Relaxed structures: Fm-3m Al(100) on P4/mmm K2PdCl4(111)

16 cells of Al(100) on 2 of K2PdCl4(111), with [010] along [01-1]; the film is strained by +1.5% and −1.7% in the plane and +0.3% along its normal. The learned potential PET-MAD placed the film on the substrate, for up to three pairs of terminations. DFT then relaxed up to 6 Å on each side of the interface, with the rest of the substrate held and the rest of the film rigid, and the same atoms of each slab alone.

The interface (Al96Cl48K24Pd12), relaxed in r2SCAN+rVV10:
180
Lattice="8.0715 0 0 -3.9867 15.6429 0 0 0 44.8" pbc="T T F"
Cl 6.5 1.218 7.09
Cl 4.507 9.039 7.09
Pd 7.952 0.09 8.49
Cl 1.327 1.905 8.474
Cl 4.553 6.061 8.484
Pd 5.958 7.912 8.49
Cl -0.667 9.726 8.474
Cl 2.56 13.883 8.484
K 4.029 0.141 8.553
K 6.932 3.882 8.555
K 2.035 7.962 8.553
K 4.939 11.704 8.555
Cl -0.602 6.741 9.826
Cl -2.596 14.562 9.826
Cl 4.53 2.749 10.223
Cl 2.537 10.571 10.223
K 1.922 1.602 11.627
Cl -0.672 3.462 11.648
K 4.999 5.561 11.633
Cl 2.558 7.62 11.65
K -0.071 9.424 11.627
Cl -2.666 11.284 11.648
K 3.005 13.382 11.633
Cl 0.564 15.442 11.65
Pd 5.972 1.633 11.654
Pd 3.979 9.455 11.654
Cl 7.401 0.521 13.101
Cl 5.407 8.343 13.101
Cl 2.566 4.278 13.304
Cl 0.573 12.1 13.304
Cl 2.566 1.346 14.761
K -0.049 3.174 14.761
Pd 3.987 3.174 14.761
Cl 5.407 5.002 14.761
K 2.99 7.085 14.761
Cl 0.573 9.168 14.761
K -2.042 10.996 14.761
Pd 1.993 10.996 14.761
Cl 3.414 12.824 14.761
K 0.997 14.907 14.761
Cl 5.407 2.07 16.218
Cl 3.414 9.892 16.218
Cl 0.573 5.827 16.421
Cl -1.421 13.649 16.421
K 2.99 0.813 17.878
Cl 0.573 2.895 17.878
Pd 1.993 4.723 17.878
K 6.029 4.723 17.878
Cl 3.414 6.551 17.878
K 0.997 8.634 17.878
Cl -1.421 10.717 17.878
Pd 0 12.545 17.878
K 4.036 12.545 17.878
Cl 1.421 14.373 17.878
Cl 3.414 3.619 19.335
Cl 1.421 11.441 19.335
Cl -1.421 7.376 19.538
Cl -3.414 15.198 19.538
Cl 3.486 0.257 20.947
K -1.004 10.117 20.909
Cl 4.669 12.189 20.922
Pd -1.912 14.019 20.898
K 0.956 2.334 21.011
Pd 0 6.255 21.016
K 4.008 6.293 20.968
Cl 1.437 8.121 21.034
K 2.13 14.105 20.975
Cl 6.583 4.437 21.08
Cl -0.418 12.844 22.279
Cl 1.407 5.143 22.487
Cl 6.836 0.936 23.583
Cl 5.04 8.618 23.635
K -2.884 11.612 23.833
K 0.15 15.492 23.912
Cl 1.998 2.033 24.052
K 2.064 7.846 24.055
K 6.774 4.013 24.151
Cl 2.705 13.1 24.751
Cl 3.607 5.231 25.139
Cl 0.488 10.366 25.252
Cl -1.286 13.472 25.497
Cl -0.076 6.385 25.715
Al 1.089 1.453 25.946
Pd 3.202 15.505 26.018
Pd 4.939 9.06 26.133
Al 2.95 13.061 27.105
Al 3.123 5.284 27.362
Al 0.997 11.04 27.395
Al 0.908 7.094 27.616
Al 2.949 8.998 27.59
Al -1.15 9.172 27.631
Al 4.875 11.085 27.571
Al 3.053 1.32 27.733
Al 7.012 1.597 27.682
Al 1.06 3.419 27.749
Al 5.054 7.212 27.739
Al -0.99 13.077 27.658
Al -3.118 15.039 27.715
Al 1.165 15.153 27.67
Al 5.006 3.308 27.768
Al 0.97 9.174 29.548
Al -1.025 11.116 29.547
Al 1.065 13.08 29.506
Al 5.021 5.282 29.609
Al -1.031 7.187 29.616
Al 2.981 11.116 29.557
Al -3.075 13.047 29.558
Al -0.981 15.015 29.633
Al 0.979 1.36 29.695
Al 3.014 3.343 29.685
Al 7.059 3.437 29.662
Al 1 5.31 29.65
Al 3.004 7.217 29.654
Al 5.011 9.199 29.734
Al 3.046 15.024 29.723
Al 5.035 1.357 29.75
Al 0.999 11.126 31.626
Al -0.985 13.058 31.629
Al 3.009 1.359 31.718
Al 7.032 1.374 31.708
Al 0.995 3.328 31.727
Al 5.02 3.345 31.737
Al -1.022 5.306 31.7
Al 3.015 5.286 31.691
Al 5.025 7.235 31.724
Al 1.008 7.25 31.703
Al -1.009 9.181 31.676
Al 3.004 9.206 31.712
Al 5.048 11.148 31.709
Al 3.022 13.055 31.686
Al -2.986 15.02 31.703
Al 1.015 14.999 31.713
Al 0.98 1.362 33.761
Al 5.016 1.362 33.761
Al 3.004 3.317 33.761
Al 7.04 3.317 33.761
Al 0.992 5.272 33.761
Al 5.028 5.272 33.761
Al -1.019 7.228 33.761
Al 3.016 7.228 33.761
Al 1.005 9.183 33.761
Al 5.04 9.183 33.761
Al -1.007 11.139 33.761
Al 3.029 11.139 33.761
Al -3.019 13.094 33.761
Al 1.017 13.094 33.761
Al -0.995 15.049 33.761
Al 3.041 15.049 33.761
Al 2.998 1.362 35.776
Al 7.033 1.362 35.776
Al 0.986 3.317 35.776
Al 5.022 3.317 35.776
Al -1.026 5.272 35.776
Al 3.01 5.272 35.776
Al 0.998 7.228 35.776
Al 5.034 7.228 35.776
Al -1.014 9.183 35.776
Al 3.022 9.183 35.776
Al 1.01 11.139 35.776
Al 5.046 11.139 35.776
Al -1.001 13.094 35.776
Al 3.034 13.094 35.776
Al -3.013 15.049 35.776
Al 1.023 15.049 35.776
Al 0.982 1.36 37.809
Al 5.018 1.36 37.809
Al 3.006 3.316 37.809
Al 7.041 3.316 37.809
Al 0.994 5.271 37.809
Al 5.03 5.271 37.809
Al -1.018 7.226 37.809
Al 3.018 7.226 37.809
Al 1.006 9.182 37.809
Al 5.042 9.182 37.809
Al -1.005 11.137 37.809
Al 3.03 11.137 37.809
Al -3.017 13.092 37.809
Al 1.019 13.092 37.809
Al -0.993 15.048 37.809
Al 3.043 15.048 37.809

The strained slab of Fm-3m Al(100) alone (Al96), relaxed in r2SCAN+rVV10:
96
Lattice="8.0715 0 0 -3.9867 15.6429 0 0 0 24" pbc="T T F"
Al 2.997 1.363 6.881
Al 7.033 1.363 6.881
Al 0.986 3.318 6.881
Al 5.021 3.318 6.881
Al -1.026 5.274 6.881
Al 3.01 5.274 6.881
Al 0.998 7.229 6.881
Al 5.034 7.229 6.881
Al -1.014 9.185 6.881
Al 3.022 9.185 6.881
Al 1.01 11.14 6.881
Al 5.046 11.14 6.881
Al -1.002 13.095 6.881
Al 3.034 13.095 6.881
Al -3.013 15.051 6.881
Al 1.022 15.051 6.881
Al 0.979 1.363 8.92
Al 5.015 1.363 8.92
Al 3.003 3.318 8.92
Al 7.039 3.318 8.92
Al 0.991 5.274 8.92
Al 5.027 5.274 8.92
Al -1.02 7.229 8.92
Al 3.015 7.229 8.92
Al 1.004 9.184 8.92
Al 5.04 9.184 8.92
Al -1.008 11.14 8.92
Al 3.028 11.14 8.92
Al -3.02 13.095 8.92
Al 1.016 13.095 8.92
Al -0.996 15.051 8.92
Al 3.04 15.051 8.92
Al 2.997 1.363 10.968
Al 7.032 1.363 10.968
Al 0.985 3.319 10.968
Al 5.021 3.318 10.968
Al -1.027 5.274 10.968
Al 3.009 5.274 10.968
Al 0.997 7.229 10.968
Al 5.033 7.229 10.968
Al -1.014 9.185 10.968
Al 3.021 9.185 10.968
Al 1.01 11.14 10.968
Al 5.045 11.14 10.968
Al -1.002 13.095 10.968
Al 3.034 13.095 10.968
Al -3.014 15.051 10.968
Al 1.022 15.051 10.968
Al 0.979 1.363 13.011
Al 5.014 1.363 13.011
Al 3.003 3.318 13.011
Al 7.038 3.318 13.011
Al 0.991 5.274 13.011
Al 5.027 5.274 13.011
Al -1.021 7.229 13.011
Al 3.015 7.229 13.011
Al 1.003 9.185 13.011
Al 5.039 9.185 13.011
Al -1.009 11.14 13.011
Al 3.027 11.14 13.011
Al -3.02 13.095 13.011
Al 1.015 13.095 13.011
Al -0.996 15.051 13.011
Al 3.039 15.051 13.011
Al 2.996 1.363 15.026
Al 7.032 1.363 15.026
Al 0.984 3.318 15.026
Al 5.02 3.318 15.026
Al -1.028 5.274 15.026
Al 3.008 5.274 15.026
Al 0.996 7.229 15.026
Al 5.032 7.229 15.026
Al -1.015 9.184 15.026
Al 3.02 9.184 15.026
Al 1.009 11.14 15.026
Al 5.045 11.14 15.026
Al -1.003 13.095 15.026
Al 3.033 13.095 15.026
Al -3.015 15.05 15.026
Al 1.021 15.05 15.026
Al 0.98 1.361 17.058
Al 5.016 1.361 17.058
Al 3.004 3.317 17.058
Al 7.04 3.317 17.058
Al 0.992 5.272 17.058
Al 5.028 5.272 17.058
Al -1.019 7.228 17.058
Al 3.016 7.228 17.058
Al 1.005 9.183 17.058
Al 5.04 9.183 17.058
Al -1.007 11.138 17.058
Al 3.029 11.138 17.058
Al -3.019 13.094 17.058
Al 1.017 13.094 17.058
Al -0.995 15.049 17.058
Al 3.041 15.049 17.058
